Relaxed structures from a DFT study of interstitial Al at the Frank partial of interstitial type in Si (Fd-3m)

They can include metastable forms and reference structures, such as a clean host or a free molecule. Learned potentials proposed many of the starting structures, and made any amorphous part.

The defect in the dipole's cell (AlSi624, charge +1), relaxed in r2SCAN:
625
Lattice="20.0514 -20.3168 -0.0005 20.2121 20.3168 -0.0013 0 0 15.3992" pbc="T T T"
Si 25.357 -12.392 0.02
Si 18.643 -9.76 0.018
Si 14.112 -9.166 0.004
Si 20.891 -9.012 0.039
Si 14.129 -6.773 0.043
Si 25.557 6.787 0.043
Si 18.796 9.021 0.037
Si 25.577 9.179 0.003
Si 21.044 9.771 0.017
Si 14.337 12.407 0.017
Si 25.368 -10.049 0.058
Si 27.654 -9.521 0.102
Si 27.643 -7.139 0.116
Si 20.911 -6.661 0.078
Si 29.919 -6.59 0.123
Si 23.189 -5.975 0.098
Si 16.363 -5.899 0.068
Si 23.22 -3.599 0.137
Si 16.375 -3.519 0.118
Si 11.796 -2.812 0.12
Si 18.652 -2.738 0.129
Si 21.03 2.751 0.129
Si 27.889 2.825 0.127
Si 23.308 3.533 0.119
Si 16.448 3.606 0.14
Si 23.323 5.913 0.067
Si 16.491 5.982 0.099
Si 9.776 6.564 0.131
Si 18.77 6.671 0.078
Si 12.04 7.144 0.118
Si 12.037 9.526 0.1
Si 14.32 10.061 0.057
Si 29.889 -4.187 0.169
Si 25.5 -2.89 0.16
Si 18.704 -0.365 0.193
Si 20.979 0.379 0.193
Si 14.162 2.896 0.167
Si 9.758 4.167 0.176
Si 25.502 -0.468 0.276
Si 14.172 0.475 0.279
Si 11.913 -0.294 0.424
Si 27.761 0.298 0.419
Al 30.993 -1.896 1.545
Si 8.305 -1.34 1.472
Si 31.383 1.342 1.494
Si 6.018 -1.136 1.596
Si 33.796 -1.099 1.636
Si 33.676 1.16 1.609
Si 19.753 -19.146 1.747
Si 35.893 -1.954 1.731
Si 5.958 1.125 1.654
Si 3.849 1.957 1.737
Si 37.819 1.982 1.729
Si 22.097 18.349 1.73
Si 19.951 19.16 1.746
Si 17.563 -15.994 1.836
Si 6.387 -4.77 1.839
Si 8.504 -3.636 1.839
Si 31.191 3.653 1.843
Si 33.311 4.782 1.838
Si 19.939 15.215 1.849
Si 22.134 16.007 1.832
Si 24.12 -16.06 1.868
Si 19.758 -15.204 1.853
Si 13.079 -13.207 1.868
Si 26.442 -13.25 1.944
Si 19.751 -12.874 1.897
Si 15.263 -12.232 1.888
Si 21.985 -12.148 1.919
Si 15.269 -9.874 1.926
Si 10.806 -9.576 1.892
Si 17.497 -9.019 1.947
Si 10.853 -7.197 1.888
Si 33.326 -4.717 1.887
Si 35.628 -4.247 1.857
Si 6.364 4.741 1.897
Si 28.837 7.209 1.889
Si 22.192 9.031 1.945
Si 28.885 9.589 1.891
Si 24.42 9.888 1.925
Si 17.706 12.155 1.916
Si 24.43 12.245 1.885
Si 19.94 12.884 1.894
Si 26.613 13.221 1.865
Si 13.249 13.267 1.939
Si 28.737 -10.437 2.031
Si 22 -9.815 1.961
Si 24.274 -9.193 1.986
Si 31.001 -7.495 2.041
Si 24.285 -6.833 2.021
Si 17.512 -6.657 1.989
Si 26.563 -6.23 2.047
Si 12.973 -6.032 1.971
Si 19.774 -5.882 2.008
Si 12.963 -3.595 2.035
Si 19.802 -3.518 2.05
Si 19.878 3.531 2.05
Si 26.72 3.613 2.038
Si 19.912 5.894 2.007
Si 26.714 6.049 1.972
Si 13.106 6.21 2.046
Si 22.173 6.67 1.988
Si 15.385 6.83 2.02
Si 8.693 7.499 2.041
Si 15.408 9.194 1.983
Si 17.683 9.82 1.959
Si 10.954 10.442 2.03
Si 26.515 -3.829 2.096
Si 22.088 -2.787 2.069
Si 15.222 -2.736 2.05
Si 22.119 -0.41 2.125
Si 17.566 0.423 2.125
Si 17.591 2.8 2.068
Si 24.461 2.751 2.052
Si 10.791 3.159 2.135
Si 13.069 3.803 2.082
Si 28.784 -3.216 2.163
Si 15.3 -0.34 2.177
Si 24.386 0.356 2.178
Si 28.741 -0.726 2.445
Si 10.879 0.721 2.423
Si 8.83 -0.069 3.334
Si 30.83 0.114 3.39
Si 5.043 -1.928 3.543
Si 32.575 -1.566 3.574
Si 2.889 -1.158 3.645
Si 36.82 1.174 3.646
Si 7.158 1.596 3.574
Si 34.667 1.948 3.551
Si 20.765 -18.341 3.677
Si 36.86 -1.138 3.665
Si 2.851 1.155 3.661
Si 18.943 18.353 3.677
Si 20.835 -15.999 3.774
Si 23.051 -15.261 3.796
Si 16.47 -15.226 3.767
Si 16.43 -12.904 3.809
Si 23.078 -12.948 3.841
Si 18.643 -12.098 3.827
Si 11.952 -10.233 3.818
Si 9.705 -6.543 3.803
Si 5.184 -4.218 3.755
Si 9.727 -4.152 3.787
Si 32.239 -3.858 3.806
Si 7.446 3.882 3.819
Si 29.969 4.165 3.795
Si 34.513 4.236 3.757
Si 29.988 6.558 3.804
Si 32.122 7.719 3.797
Si 27.738 10.246 3.817
Si 21.051 12.111 3.823
Si 27.783 12.611 3.795
Si 23.263 12.919 3.806
Si 16.615 12.959 3.837
Si 23.228 15.24 3.763
Si 16.644 15.272 3.79
Si 18.861 16.012 3.768
Si 25.358 -12.391 3.87
Si 25.369 -10.048 3.909
Si 18.644 -9.758 3.869
Si 14.113 -9.165 3.854
Si 20.892 -9.01 3.89
Si 14.129 -6.773 3.893
Si 20.913 -6.659 3.93
Si 16.363 -5.899 3.917
Si 23.323 5.913 3.917
Si 16.492 5.982 3.949
Si 18.77 6.67 3.928
Si 25.557 6.788 3.894
Si 18.796 9.021 3.887
Si 25.577 9.179 3.853
Si 21.044 9.77 3.867
Si 14.319 10.061 3.905
Si 14.335 12.406 3.865
Si 27.654 -9.519 3.953
Si 27.646 -7.135 3.972
Si 29.913 -6.559 3.979
Si 23.191 -5.972 3.952
Si 29.923 -4.158 4.039
Si 23.216 -3.595 3.999
Si 16.375 -3.519 3.968
Si 25.492 -2.881 4.039
Si 11.796 -2.812 3.97
Si 18.652 -2.737 3.98
Si 18.705 -0.365 4.042
Si 20.98 0.379 4.043
Si 21.03 2.751 3.979
Si 14.163 2.896 4.017
Si 27.886 2.851 3.979
Si 23.308 3.533 3.97
Si 16.448 3.606 3.99
Si 9.758 4.167 4.026
Si 9.776 6.564 3.981
Si 12.039 7.144 3.968
Si 12.036 9.526 3.952
Si 25.511 -0.458 4.132
Si 14.172 0.474 4.129
Si 11.913 -0.294 4.274
Si 27.765 0.348 4.311
Si 8.307 -1.34 5.321
Si 6.021 -1.137 5.444
Si 31.41 1.381 5.377
Si 33.753 -1.097 5.542
Si 5.958 1.125 5.504
Si 33.694 1.163 5.455
Si 19.757 -19.146 5.598
Si 35.856 -1.949 5.583
Si 3.849 1.957 5.586
Si 37.824 1.984 5.582
Si 22.099 18.348 5.579
Si 19.954 19.16 5.596
Si 24.12 -16.06 5.718
Si 17.565 -15.992 5.686
Si 19.759 -15.201 5.703
Si 13.082 -13.2 5.72
Si 19.754 -12.87 5.747
Si 15.265 -12.228 5.739
Si 10.806 -9.575 5.742
Si 10.853 -7.196 5.737
Si 6.388 -4.77 5.689
Si 33.327 -4.726 5.742
Si 35.624 -4.247 5.712
Si 8.505 -3.636 5.689
Si 31.192 3.676 5.706
Si 6.364 4.74 5.747
Si 33.314 4.793 5.693
Si 28.836 7.211 5.74
Si 28.885 9.59 5.74
Si 24.431 12.244 5.735
Si 19.94 12.883 5.744
Si 26.614 13.22 5.715
Si 19.938 15.214 5.698
Si 22.133 16.007 5.681
Si 26.442 -13.251 5.794
Si 21.988 -12.143 5.769
Si 15.27 -9.871 5.776
Si 22.006 -9.808 5.811
Si 24.282 -9.182 5.836
Si 17.498 -9.017 5.797
Si 17.512 -6.656 5.839
Si 12.973 -6.032 5.821
Si 26.713 6.054 5.825
Si 22.174 6.67 5.838
Si 22.192 9.031 5.795
Si 15.407 9.194 5.832
Si 17.683 9.82 5.808
Si 24.42 9.887 5.775
Si 17.706 12.155 5.765
Si 13.248 13.263 5.788
Si 28.737 -10.438 5.881
Si 30.997 -7.49 5.891
Si 24.299 -6.818 5.872
Si 26.579 -6.2 5.899
Si 19.773 -5.881 5.859
Si 26.607 -3.792 5.939
Si 12.963 -3.595 5.885
Si 19.798 -3.517 5.903
Si 22.082 -2.786 5.926
Si 15.222 -2.736 5.9
Si 17.591 2.8 5.917
Si 24.462 2.752 5.903
Si 19.879 3.531 5.9
Si 26.719 3.619 5.896
Si 13.069 3.802 5.932
Si 19.912 5.894 5.856
Si 13.106 6.21 5.896
Si 15.385 6.83 5.87
Si 8.693 7.499 5.891
Si 10.951 10.446 5.879
Si 28.882 -3.14 5.992
Si 22.117 -0.41 5.976
Si 15.301 -0.34 6.027
Si 17.567 0.424 5.975
Si 24.385 0.356 6.032
Si 10.791 3.159 5.985
Si 28.81 -0.702 6.288
Si 10.878 0.721 6.273
Si 8.83 -0.069 7.184
Si 30.857 0.083 7.204
Si 5.047 -1.929 7.391
Si 32.523 -1.587 7.426
Si 7.157 1.596 7.424
Si 34.672 1.952 7.401
Si 20.768 -18.34 7.527
Si 2.895 -1.158 7.492
Si 36.856 -1.142 7.507
Si 2.853 1.155 7.511
Si 36.821 1.171 7.495
Si 18.941 18.353 7.523
Si 20.835 -15.998 7.623
Si 23.051 -15.261 7.646
Si 16.473 -15.223 7.617
Si 5.185 -4.218 7.604
Si 9.726 -4.152 7.637
Si 29.958 4.176 7.649
Si 34.516 4.24 7.608
Si 32.119 7.722 7.647
Si 27.784 12.61 7.645
Si 23.229 15.239 7.611
Si 16.646 15.272 7.639
Si 18.863 16.011 7.618
Si 16.432 -12.902 7.659
Si 23.078 -12.947 7.691
Si 25.358 -12.391 7.72
Si 18.645 -12.096 7.676
Si 11.951 -10.231 7.669
Si 18.646 -9.756 7.719
Si 14.112 -9.164 7.704
Si 20.894 -9.008 7.739
Si 14.129 -6.772 7.743
Si 9.705 -6.543 7.653
Si 32.24 -3.872 7.663
Si 7.446 3.882 7.668
Si 29.983 6.563 7.657
Si 25.557 6.79 7.747
Si 18.796 9.021 7.736
Si 25.577 9.181 7.704
Si 21.044 9.77 7.716
Si 27.738 10.246 7.668
Si 21.051 12.11 7.672
Si 14.335 12.403 7.714
Si 23.264 12.918 7.656
Si 16.614 12.959 7.686
Si 25.369 -10.048 7.758
Si 27.654 -9.518 7.802
Si 27.648 -7.136 7.818
Si 20.916 -6.658 7.779
Si 29.911 -6.554 7.829
Si 23.194 -5.969 7.801
Si 16.363 -5.898 7.768
Si 23.233 -3.593 7.843
Si 16.373 -3.518 7.819
Si 11.796 -2.812 7.819
Si 18.649 -2.737 7.831
Si 21.031 2.752 7.829
Si 27.891 2.832 7.826
Si 23.308 3.533 7.821
Si 16.448 3.606 7.839
Si 23.324 5.913 7.768
Si 16.492 5.983 7.798
Si 9.775 6.563 7.831
Si 18.77 6.67 7.778
Si 12.039 7.145 7.817
Si 12.036 9.527 7.8
Si 14.319 10.059 7.755
Si 29.928 -4.157 7.875
Si 25.518 -2.882 7.873
Si 18.705 -0.365 7.893
Si 20.981 0.38 7.894
Si 14.163 2.896 7.866
Si 9.758 4.166 7.876
Si 25.513 -0.461 7.983
Si 14.172 0.474 7.978
Si 11.913 -0.294 8.124
Si 27.77 0.312 8.134
Si 8.307 -1.34 9.171
Si 31.394 1.36 9.18
Si 6.02 -1.137 9.295
Si 33.749 -1.109 9.332
Si 33.681 1.153 9.294
Si 19.758 -19.146 9.448
Si 35.855 -1.948 9.429
Si 5.958 1.125 9.354
Si 3.849 1.957 9.438
Si 37.824 1.983 9.431
Si 22.105 18.348 9.424
Si 19.961 19.16 9.437
Si 17.566 -15.992 9.535
Si 6.387 -4.77 9.539
Si 8.504 -3.636 9.539
Si 31.19 3.655 9.543
Si 33.307 4.789 9.539
Si 19.942 15.214 9.546
Si 22.136 16.007 9.53
Si 24.12 -16.06 9.568
Si 19.761 -15.201 9.553
Si 26.442 -13.25 9.644
Si 13.079 -13.203 9.568
Si 19.755 -12.87 9.597
Si 15.263 -12.229 9.588
Si 21.989 -12.143 9.619
Si 15.27 -9.872 9.626
Si 10.805 -9.576 9.593
Si 17.498 -9.017 9.647
Si 10.853 -7.196 9.588
Si 33.331 -4.733 9.585
Si 35.626 -4.246 9.56
Si 6.364 4.74 9.597
Si 28.835 7.212 9.593
Si 22.192 9.031 9.645
Si 28.884 9.591 9.594
Si 24.42 9.888 9.626
Si 17.707 12.154 9.613
Si 24.431 12.245 9.586
Si 19.941 12.883 9.593
Si 26.614 13.22 9.565
Si 13.249 13.259 9.639
Si 28.737 -10.438 9.729
Si 22.007 -9.808 9.661
Si 24.282 -9.181 9.685
Si 30.997 -7.491 9.736
Si 24.301 -6.818 9.721
Si 17.513 -6.656 9.688
Si 26.581 -6.2 9.746
Si 12.973 -6.032 9.671
Si 19.774 -5.881 9.707
Si 12.962 -3.595 9.735
Si 19.803 -3.517 9.75
Si 19.878 3.531 9.75
Si 26.723 3.61 9.741
Si 19.912 5.895 9.706
Si 26.715 6.048 9.674
Si 13.106 6.208 9.745
Si 22.173 6.67 9.688
Si 15.385 6.83 9.72
Si 8.693 7.499 9.74
Si 15.408 9.194 9.682
Si 17.683 9.819 9.658
Si 10.952 10.446 9.728
Si 26.615 -3.793 9.784
Si 28.893 -3.147 9.837
Si 22.09 -2.786 9.769
Si 15.22 -2.735 9.75
Si 22.12 -0.41 9.827
Si 17.565 0.424 9.824
Si 17.59 2.801 9.767
Si 24.463 2.75 9.753
Si 10.791 3.158 9.835
Si 13.069 3.802 9.781
Si 15.3 -0.34 9.877
Si 24.387 0.355 9.881
Si 28.81 -0.709 10.128
Si 10.878 0.72 10.123
Si 8.83 -0.069 11.034
Si 30.863 0.077 11.03
Si 5.045 -1.928 11.242
Si 32.531 -1.592 11.229
Si 34.664 1.952 11.237
Si 2.891 -1.158 11.343
Si 36.877 -1.14 11.34
Si 36.816 1.173 11.343
Si 7.158 1.596 11.274
Si 20.765 -18.341 11.378
Si 2.851 1.155 11.362
Si 18.957 18.352 11.364
Si 20.835 -15.999 11.473
Si 23.051 -15.261 11.496
Si 16.471 -15.224 11.465
Si 16.431 -12.903 11.508
Si 23.078 -12.948 11.541
Si 18.644 -12.097 11.526
Si 11.952 -10.233 11.519
Si 9.705 -6.543 11.503
Si 5.185 -4.218 11.454
Si 9.726 -4.152 11.488
Si 32.244 -3.872 11.502
Si 7.446 3.882 11.518
Si 29.965 4.161 11.492
Si 34.514 4.239 11.451
Si 29.987 6.554 11.507
Si 32.12 7.719 11.497
Si 27.737 10.247 11.519
Si 21.051 12.111 11.522
Si 27.783 12.611 11.496
Si 23.263 12.919 11.506
Si 16.617 12.957 11.535
Si 23.229 15.24 11.462
Si 16.654 15.27 11.482
Si 18.869 16.012 11.466
Si 25.357 -12.391 11.569
Si 25.37 -10.048 11.607
Si 18.645 -9.757 11.568
Si 14.112 -9.165 11.554
Si 20.894 -9.009 11.589
Si 14.129 -6.773 11.592
Si 20.915 -6.658 11.629
Si 23.194 -5.97 11.649
Si 16.362 -5.899 11.617
Si 23.323 5.913 11.618
Si 16.491 5.983 11.649
Si 18.77 6.671 11.628
Si 25.558 6.786 11.595
Si 18.796 9.021 11.586
Si 25.577 9.179 11.554
Si 12.037 9.523 11.647
Si 21.044 9.771 11.566
Si 14.32 10.058 11.605
Si 14.337 12.403 11.563
Si 27.654 -9.52 11.651
Si 27.649 -7.138 11.666
Si 29.913 -6.559 11.676
Si 29.934 -4.162 11.722
Si 23.232 -3.595 11.689
Si 16.374 -3.519 11.667
Si 25.517 -2.885 11.716
Si 11.796 -2.812 11.67
Si 18.65 -2.737 11.677
Si 18.703 -0.365 11.741
Si 20.978 0.379 11.742
Si 21.03 2.751 11.679
Si 27.894 2.825 11.674
Si 14.162 2.896 11.716
Si 23.308 3.532 11.669
Si 16.448 3.607 11.689
Si 9.758 4.166 11.725
Si 9.776 6.563 11.68
Si 12.04 7.142 11.666
Si 25.517 -0.464 11.834
Si 14.172 0.475 11.829
Si 11.912 -0.294 11.974
Si 27.78 0.306 11.981
Si 8.305 -1.34 13.022
Si 31.393 1.346 13.013
Si 6.018 -1.136 13.146
Si 33.815 -1.102 13.085
Si 33.682 1.157 13.137
Si 5.958 1.125 13.204
Si 19.752 -19.146 13.298
Si 35.903 -1.957 13.266
Si 3.849 1.957 13.287
Si 37.816 1.983 13.28
Si 22.101 18.349 13.277
Si 19.956 19.16 13.29
Si 24.12 -16.06 13.418
Si 17.565 -15.993 13.384
Si 19.759 -15.202 13.402
Si 13.079 -13.208 13.418
Si 19.753 -12.871 13.447
Si 15.262 -12.232 13.437
Si 10.806 -9.576 13.442
Si 10.853 -7.197 13.438
Si 6.387 -4.769 13.389
Si 33.344 -4.727 13.416
Si 35.641 -4.249 13.405
Si 8.504 -3.636 13.389
Si 31.192 3.645 13.394
Si 6.364 4.74 13.446
Si 33.309 4.782 13.387
Si 28.837 7.207 13.44
Si 28.885 9.588 13.442
Si 24.43 12.245 13.435
Si 19.941 12.884 13.443
Si 26.613 13.221 13.416
Si 19.941 15.214 13.397
Si 22.135 16.008 13.381
Si 26.442 -13.251 13.493
Si 21.988 -12.144 13.468
Si 15.269 -9.875 13.475
Si 22.006 -9.809 13.51
Si 24.281 -9.183 13.534
Si 17.497 -9.019 13.496
Si 17.511 -6.657 13.538
Si 12.973 -6.032 13.521
Si 26.715 6.045 13.523
Si 22.173 6.67 13.538
Si 22.192 9.031 13.495
Si 15.408 9.194 13.533
Si 17.683 9.819 13.508
Si 24.42 9.888 13.474
Si 17.707 12.154 13.463
Si 13.252 13.262 13.489
Si 28.738 -10.438 13.579
Si 31.004 -7.501 13.577
Si 24.299 -6.82 13.57
Si 26.58 -6.203 13.593
Si 19.773 -5.883 13.556
Si 26.604 -3.797 13.63
Si 12.963 -3.595 13.585
Si 19.8 -3.519 13.598
Si 22.085 -2.788 13.614
Si 15.222 -2.736 13.6
Si 24.462 2.748 13.601
Si 17.591 2.8 13.617
Si 19.878 3.531 13.599
Si 26.723 3.606 13.588
Si 13.069 3.803 13.632
Si 19.911 5.894 13.556
Si 13.106 6.21 13.595
Si 15.385 6.83 13.57
Si 8.694 7.499 13.59
Si 10.956 10.438 13.575
Si 28.883 -3.151 13.677
Si 22.114 -0.411 13.673
Si 15.3 -0.34 13.726
Si 17.566 0.424 13.674
Si 24.379 0.352 13.724
Si 10.791 3.159 13.685
Si 28.827 -0.721 13.983
Si 10.878 0.721 13.973
Si 8.83 -0.069 14.884
Si 30.899 0.048 14.893
Si 32.668 -1.578 15.026
Si 5.042 -1.928 15.093
Si 7.158 1.596 15.124
Si 34.651 1.939 15.093
Si 20.765 -18.342 15.226
Si 2.888 -1.158 15.194
Si 36.867 -1.137 15.199
Si 2.851 1.155 15.211
Si 36.809 1.174 15.195
Si 18.949 18.354 15.22
Si 20.834 -16 15.323
Si 23.05 -15.262 15.345
Si 16.47 -15.228 15.315
Si 5.184 -4.217 15.304
Si 9.726 -4.152 15.337
Si 32.231 -3.868 15.349
Si 29.963 4.158 15.341
Si 34.514 4.23 15.301
Si 32.12 7.717 15.346
Si 27.783 12.611 15.345
Si 23.228 15.241 15.313
Si 16.651 15.271 15.337
Si 18.866 16.013 15.318
Si 16.429 -12.907 15.358
Si 23.077 -12.948 15.39
Si 18.642 -12.1 15.375
Si 11.952 -10.234 15.368
Si 9.705 -6.543 15.353
Si 7.446 3.882 15.368
Si 29.987 6.553 15.355
Si 27.738 10.246 15.367
Si 21.051 12.111 15.373
Si 23.263 12.919 15.356
Si 16.618 12.958 15.386
